Relaxed structures from a DFT study of Ru(cyclo[C(CH2CH3)CCHCHCH]) adsorbed on Ru(10-15)

They can include metastable forms and reference structures, such as a clean host or a free molecule. Learned potentials proposed many of the starting structures, and made any amorphous part.

A slab (C7H8Ru81), relaxed in rev-vdW-DF2 with the first 40 atoms held:
96
Lattice="12.5651 0 0 -1.1695 10.7792 0 0 0 25" pbc="T T F"
Ru 6.883 0.747 6
Ru 6.591 3.442 6
Ru 6.299 6.136 6
Ru 6.006 8.831 6
Ru 0.308 0.034 6.134
Ru 0.016 2.728 6.134
Ru -0.276 5.423 6.134
Ru -0.569 8.118 6.134
Ru 4.544 1.856 6.803
Ru 4.252 4.551 6.803
Ru 3.96 7.246 6.803
Ru 3.667 9.941 6.803
Ru 10.535 1.143 6.937
Ru 10.242 3.838 6.937
Ru 9.95 6.533 6.937
Ru 9.657 9.227 6.937
Ru 2.498 0.271 7.607
Ru 2.205 2.966 7.607
Ru 1.913 5.661 7.607
Ru 1.621 8.355 7.607
Ru 8.196 2.252 7.741
Ru 7.903 4.947 7.741
Ru 7.611 7.642 7.741
Ru 7.318 10.337 7.741
Ru 0.159 1.381 8.411
Ru -0.134 4.075 8.411
Ru -0.426 6.77 8.411
Ru -0.718 9.465 8.411
Ru 6.149 0.667 8.544
Ru 5.857 3.362 8.544
Ru 5.564 6.057 8.544
Ru 5.272 8.752 8.544
Ru 10.385 2.49 9.214
Ru 10.092 5.185 9.214
Ru 9.8 7.88 9.214
Ru 9.508 10.574 9.214
Ru 3.81 1.777 9.348
Ru 3.518 4.471 9.348
Ru 3.225 7.166 9.348
Ru 2.933 9.861 9.348
Ru 8.347 0.903 10.006
Ru 8.049 3.599 10.006
Ru 7.754 6.296 10.019
Ru 7.46 8.994 10.005
Ru 1.771 0.194 10.115
Ru 1.478 2.887 10.116
Ru 1.179 5.584 10.125
Ru 0.888 8.274 10.12
Ru 6 2.01 10.801
Ru 5.71 4.71 10.792
Ru 5.424 7.402 10.798
Ru 5.121 10.103 10.804
Ru 11.968 1.293 10.947
Ru 11.688 4.003 10.948
Ru 11.402 6.689 10.937
Ru 11.097 9.387 10.945
Ru 3.933 0.424 11.644
Ru 3.642 3.117 11.641
Ru 3.338 5.815 11.645
Ru 9.632 2.415 11.714
Ru 9.363 5.042 11.728
Ru 9.044 7.849 11.735
Ru 3.047 8.509 11.651
Ru 8.748 10.493 11.738
Ru 1.575 1.533 12.327
Ru 1.305 4.222 12.337
Ru 0.992 6.924 12.338
Ru 0.728 9.64 12.323
Ru 7.554 0.817 12.47
Ru 7.246 3.501 12.473
Ru 6.679 8.904 12.483
Ru 6.934 6.206 12.563
Ru 11.91 2.641 13.104
Ru 11.631 5.359 13.145
Ru 11.252 8.059 13.111
Ru 11.043 10.738 13.091
Ru 5.317 1.934 13.235
Ru 5.022 4.632 13.232
Ru 4.725 7.329 13.237
Ru 4.44 10.025 13.238
Ru 9.176 6.58 13.868
H 8.965 3.188 14.391
C 10.785 5.607 14.995
H 11.363 2.868 15.224
C 9.269 3.484 15.419
C 10.676 7.006 15.417
H 11.501 7.742 15.414
C 9.569 4.95 15.466
H 10.229 1.546 15.688
C 10.454 2.612 15.829
C 8.721 5.944 16.041
C 9.382 7.21 16.011
H 8.401 3.27 16.063
H 7.723 5.764 16.436
H 8.985 8.15 16.385
H 10.761 2.786 16.872

A slab (C7H8Ru81), relaxed in rev-vdW-DF2 with the first 40 atoms held:
96
Lattice="12.5651 0 0 -1.1695 10.7792 0 0 0 25" pbc="T T F"
Ru 6.883 0.747 6
Ru 6.591 3.442 6
Ru 6.299 6.136 6
Ru 6.006 8.831 6
Ru 0.308 0.034 6.134
Ru 0.016 2.728 6.134
Ru -0.276 5.423 6.134
Ru -0.569 8.118 6.134
Ru 4.544 1.856 6.803
Ru 4.252 4.551 6.803
Ru 3.96 7.246 6.803
Ru 3.667 9.941 6.803
Ru 10.535 1.143 6.937
Ru 10.242 3.838 6.937
Ru 9.95 6.533 6.937
Ru 9.657 9.227 6.937
Ru 2.498 0.271 7.607
Ru 2.205 2.966 7.607
Ru 1.913 5.661 7.607
Ru 1.621 8.355 7.607
Ru 8.196 2.252 7.741
Ru 7.903 4.947 7.741
Ru 7.611 7.642 7.741
Ru 7.318 10.337 7.741
Ru 0.159 1.381 8.411
Ru -0.134 4.075 8.411
Ru -0.426 6.77 8.411
Ru -0.718 9.465 8.411
Ru 6.149 0.667 8.544
Ru 5.857 3.362 8.544
Ru 5.564 6.057 8.544
Ru 5.272 8.752 8.544
Ru 10.385 2.49 9.214
Ru 10.092 5.185 9.214
Ru 9.8 7.88 9.214
Ru 9.508 10.574 9.214
Ru 3.81 1.777 9.348
Ru 3.518 4.471 9.348
Ru 3.225 7.166 9.348
Ru 2.933 9.861 9.348
Ru 8.348 0.905 10.004
Ru 8.049 3.598 10.008
Ru 7.752 6.295 10.014
Ru 7.465 8.995 10.011
Ru 1.77 0.195 10.114
Ru 1.478 2.884 10.114
Ru 1.179 5.58 10.128
Ru 0.889 8.277 10.125
Ru 5.996 2.008 10.789
Ru 5.708 4.709 10.773
Ru 5.417 7.403 10.783
Ru 5.119 10.108 10.788
Ru 11.965 1.299 10.941
Ru 11.685 3.995 10.934
Ru 11.394 6.689 10.94
Ru 11.1 9.384 10.932
Ru 3.624 3.119 11.645
Ru 3.326 5.823 11.631
Ru 3.919 0.425 11.652
Ru 9.62 2.416 11.743
Ru 3.048 8.495 11.657
Ru 8.755 10.487 11.734
Ru 9.363 5.032 11.763
Ru 9.054 7.874 11.76
Ru 1.565 1.532 12.331
Ru 1.309 4.206 12.333
Ru 0.99 6.923 12.338
Ru 0.717 9.645 12.335
Ru 7.551 0.838 12.459
Ru 7.249 3.472 12.466
Ru 6.953 6.202 12.543
Ru 6.667 8.948 12.465
Ru 11.894 2.669 13.09
Ru 11.556 5.362 13.117
Ru 11.261 8.018 13.116
Ru 11.023 10.725 13.09
Ru 5.299 1.906 13.218
Ru 4.399 10.054 13.226
Ru 4.956 4.622 13.262
Ru 4.691 7.328 13.292
Ru 9.291 6.473 13.775
H 7.365 9.243 14.524
C 7.413 6.294 14.642
C 6.746 5.016 14.901
H 7.282 4.07 15.013
C 6.445 7.333 15.051
C 5.402 5.248 15.345
H 4.932 9.726 15.346
C 5.221 6.7 15.421
C 6.885 8.728 15.404
H 4.803 4.539 15.92
H 4.423 7.17 16
C 5.827 9.631 16.012
H 7.739 8.632 16.102
H 6.217 10.643 16.18
H 5.446 9.23 16.963

A slab (C7H8Ru81), relaxed in rev-vdW-DF2 with the first 40 atoms held:
96
Lattice="12.5651 0 0 -1.1695 10.7792 0 0 0 25" pbc="T T F"
Ru 6.883 0.747 6
Ru 6.591 3.442 6
Ru 6.299 6.136 6
Ru 6.006 8.831 6
Ru 0.308 0.034 6.134
Ru 0.016 2.728 6.134
Ru -0.276 5.423 6.134
Ru -0.569 8.118 6.134
Ru 4.544 1.856 6.803
Ru 4.252 4.551 6.803
Ru 3.96 7.246 6.803
Ru 3.667 9.941 6.803
Ru 10.535 1.143 6.937
Ru 10.242 3.838 6.937
Ru 9.95 6.533 6.937
Ru 9.657 9.227 6.937
Ru 2.498 0.271 7.607
Ru 2.205 2.966 7.607
Ru 1.913 5.661 7.607
Ru 1.621 8.355 7.607
Ru 8.196 2.252 7.741
Ru 7.903 4.947 7.741
Ru 7.611 7.642 7.741
Ru 7.318 10.337 7.741
Ru 0.159 1.381 8.411
Ru -0.134 4.075 8.411
Ru -0.426 6.77 8.411
Ru -0.718 9.465 8.411
Ru 6.149 0.667 8.544
Ru 5.857 3.362 8.544
Ru 5.564 6.057 8.544
Ru 5.272 8.752 8.544
Ru 10.385 2.49 9.214
Ru 10.092 5.185 9.214
Ru 9.8 7.88 9.214
Ru 9.508 10.574 9.214
Ru 3.81 1.777 9.348
Ru 3.518 4.471 9.348
Ru 3.225 7.166 9.348
Ru 2.933 9.861 9.348
Ru 8.338 0.9 10.01
Ru 8.053 3.611 10.007
Ru 7.76 6.299 10.006
Ru 7.457 8.984 10.006
Ru 1.772 0.187 10.13
Ru 1.47 2.883 10.125
Ru 1.182 5.587 10.117
Ru 0.889 8.271 10.125
Ru 6.011 2.009 10.799
Ru 5.702 4.717 10.803
Ru 5.416 7.399 10.802
Ru 5.128 10.107 10.798
Ru 11.979 1.274 10.909
Ru 11.698 4.003 10.935
Ru 11.377 6.686 10.948
Ru 11.091 9.386 10.957
Ru 3.631 3.12 11.649
Ru 3.05 8.514 11.646
Ru 3.928 0.427 11.651
Ru 9.621 2.461 11.695
Ru 9.343 5.102 11.713
Ru 3.338 5.818 11.651
Ru 9.05 7.796 11.736
Ru 8.757 10.437 11.752
Ru 1.565 1.52 12.335
Ru 1.329 4.269 12.319
Ru 0.968 6.912 12.349
Ru 0.723 9.596 12.332
Ru 7.247 3.528 12.474
Ru 6.968 6.216 12.472
Ru 6.667 8.899 12.484
Ru 7.567 0.841 12.56
Ru 11.867 2.641 13.08
Ru 11.317 8.057 13.107
Ru 10.903 10.719 13.12
Ru 5.321 1.944 13.235
Ru 5.02 4.641 13.235
Ru 11.599 5.259 13.178
Ru 4.729 7.331 13.236
Ru 4.45 10.036 13.236
Ru 9.861 1.22 13.861
H 2.019 1.729 14.728
C 11.07 3.894 14.684
H 8.809 3.96 14.833
C 9.725 3.397 15.016
C 12.003 2.897 15.24
H 1.227 4.066 15.251
C 11.178 1.796 15.784
C 1.801 2.041 15.772
C 9.808 2.209 15.805
C 0.81 3.2 15.795
H 2.76 2.333 16.227
H 1.425 1.153 16.303
H 11.58 0.983 16.388
H 9.006 1.762 16.395
H 0.676 3.532 16.845

A slab (C7H8Ru81), relaxed in rev-vdW-DF2 with the first 40 atoms held:
96
Lattice="12.5651 0 0 -1.1695 10.7792 0 0 0 25" pbc="T T F"
Ru 6.883 0.747 6
Ru 6.591 3.442 6
Ru 6.299 6.136 6
Ru 6.006 8.831 6
Ru 0.308 0.034 6.134
Ru 0.016 2.728 6.134
Ru -0.276 5.423 6.134
Ru -0.569 8.118 6.134
Ru 4.544 1.856 6.803
Ru 4.252 4.551 6.803
Ru 3.96 7.246 6.803
Ru 3.667 9.941 6.803
Ru 10.535 1.143 6.937
Ru 10.242 3.838 6.937
Ru 9.95 6.533 6.937
Ru 9.657 9.227 6.937
Ru 2.498 0.271 7.607
Ru 2.205 2.966 7.607
Ru 1.913 5.661 7.607
Ru 1.621 8.355 7.607
Ru 8.196 2.252 7.741
Ru 7.903 4.947 7.741
Ru 7.611 7.642 7.741
Ru 7.318 10.337 7.741
Ru 0.159 1.381 8.411
Ru -0.134 4.075 8.411
Ru -0.426 6.77 8.411
Ru -0.718 9.465 8.411
Ru 6.149 0.667 8.544
Ru 5.857 3.362 8.544
Ru 5.564 6.057 8.544
Ru 5.272 8.752 8.544
Ru 10.385 2.49 9.214
Ru 10.092 5.185 9.214
Ru 9.8 7.88 9.214
Ru 9.508 10.574 9.214
Ru 3.81 1.777 9.348
Ru 3.518 4.471 9.348
Ru 3.225 7.166 9.348
Ru 2.933 9.861 9.348
Ru 8.35 0.908 10.009
Ru 8.048 3.596 10.006
Ru 7.754 6.294 10.016
Ru 7.464 8.993 10.004
Ru 1.77 0.191 10.114
Ru 1.48 2.885 10.113
Ru 1.177 5.582 10.121
Ru 0.886 8.27 10.124
Ru 5.996 2.009 10.804
Ru 5.714 4.714 10.799
Ru 5.412 7.405 10.79
Ru 5.125 10.105 10.8
Ru 11.963 1.306 10.946
Ru 11.682 3.99 10.946
Ru 11.4 6.697 10.937
Ru 11.101 9.374 10.946
Ru 3.935 0.436 11.64
Ru 3.643 3.117 11.644
Ru 3.334 5.82 11.649
Ru 3.045 8.51 11.65
Ru 9.626 2.409 11.742
Ru 9.339 5.06 11.743
Ru 9.053 7.859 11.718
Ru 8.753 10.484 11.727
Ru 1.575 1.538 12.323
Ru 1.323 4.204 12.319
Ru 0.991 6.93 12.337
Ru 0.715 9.627 12.336
Ru 7.555 0.821 12.474
Ru 7.263 3.521 12.483
Ru 6.934 6.2 12.544
Ru 6.659 8.921 12.469
Ru 11.919 2.644 13.09
Ru 11.542 5.315 13.112
Ru 11.33 8.066 13.141
Ru 11.035 10.757 13.093
Ru 5.322 1.941 13.241
Ru 5.018 4.639 13.236
Ru 4.727 7.336 13.233
Ru 4.435 10.028 13.231
Ru 9.202 6.348 13.89
H 8.563 9.092 14.806
H -0.158 5.469 14.884
C 10.411 7.797 14.958
C 9.021 8.174 15.169
C 10.575 6.502 15.63
C 11.859 5.763 15.844
C 8.345 7.127 15.857
H 0.557 7.52 16.04
C 9.294 6.096 16.133
H 7.287 7.102 16.109
H 11.658 4.808 16.352
H 9.082 5.151 16.631
C 0.332 6.6 16.599
H 1.264 6.034 16.733
H -0.056 6.883 17.59

A slab (C7H8Ru81), relaxed in rev-vdW-DF2 with the first 40 atoms held:
96
Lattice="12.5651 0 0 -1.1695 10.7792 0 0 0 25" pbc="T T F"
Ru 6.883 0.747 6
Ru 6.591 3.442 6
Ru 6.299 6.136 6
Ru 6.006 8.831 6
Ru 0.308 0.034 6.134
Ru 0.016 2.728 6.134
Ru -0.276 5.423 6.134
Ru -0.569 8.118 6.134
Ru 4.544 1.856 6.803
Ru 4.252 4.551 6.803
Ru 3.96 7.246 6.803
Ru 3.667 9.941 6.803
Ru 10.535 1.143 6.937
Ru 10.242 3.838 6.937
Ru 9.95 6.533 6.937
Ru 9.657 9.227 6.937
Ru 2.498 0.271 7.607
Ru 2.205 2.966 7.607
Ru 1.913 5.661 7.607
Ru 1.621 8.355 7.607
Ru 8.196 2.252 7.741
Ru 7.903 4.947 7.741
Ru 7.611 7.642 7.741
Ru 7.318 10.337 7.741
Ru 0.159 1.381 8.411
Ru -0.134 4.075 8.411
Ru -0.426 6.77 8.411
Ru -0.718 9.465 8.411
Ru 6.149 0.667 8.544
Ru 5.857 3.362 8.544
Ru 5.564 6.057 8.544
Ru 5.272 8.752 8.544
Ru 10.385 2.49 9.214
Ru 10.092 5.185 9.214
Ru 9.8 7.88 9.214
Ru 9.508 10.574 9.214
Ru 3.81 1.777 9.348
Ru 3.518 4.471 9.348
Ru 3.225 7.166 9.348
Ru 2.933 9.861 9.348
Ru 8.342 0.907 10.013
Ru 8.051 3.601 10.006
Ru 7.764 6.295 10.006
Ru 7.46 8.988 9.999
Ru 1.766 0.19 10.121
Ru 1.475 2.887 10.119
Ru 1.183 5.585 10.11
Ru 0.894 8.271 10.109
Ru 6.001 2.006 10.807
Ru 5.7 4.722 10.793
Ru 5.413 7.399 10.797
Ru 5.124 10.113 10.809
Ru 11.982 1.3 10.935
Ru 11.683 3.987 10.944
Ru 11.382 6.686 10.944
Ru 11.098 9.385 10.94
Ru 3.919 0.43 11.637
Ru 3.632 3.118 11.65
Ru 3.332 5.812 11.645
Ru 9.644 2.463 11.746
Ru 9.337 5.1 11.731
Ru 9.037 7.799 11.738
Ru 3.048 8.516 11.656
Ru 8.78 10.433 11.731
Ru 1.574 1.533 12.333
Ru 1.316 4.255 12.324
Ru 0.994 6.926 12.323
Ru 0.733 9.593 12.326
Ru 7.231 3.544 12.468
Ru 6.962 6.223 12.466
Ru 6.654 8.874 12.464
Ru 7.531 0.833 12.609
Ru 11.862 2.624 13.104
Ru 11.615 5.34 13.09
Ru 11.317 8.049 13.089
Ru 10.997 10.752 13.096
Ru 5.255 1.958 13.245
Ru 4.992 4.651 13.226
Ru 4.718 7.327 13.229
Ru 4.394 9.995 13.245
Ru 9.925 1.035 13.873
H 7.88 3.817 14.402
C 7.953 0.837 14.675
H 7.314 9.412 14.888
C 7.525 10.451 15.153
C 8.564 1.987 15.36
C 8.089 3.398 15.425
H 8.903 4.047 15.79
H 6.011 2.934 15.877
C 9.771 0.096 15.984
C 9.688 1.511 16.113
C 6.831 3.558 16.276
H 6.492 4.605 16.276
H 9.353 10.233 16.438
H 10.36 2.138 16.696
H 7.014 3.246 17.316
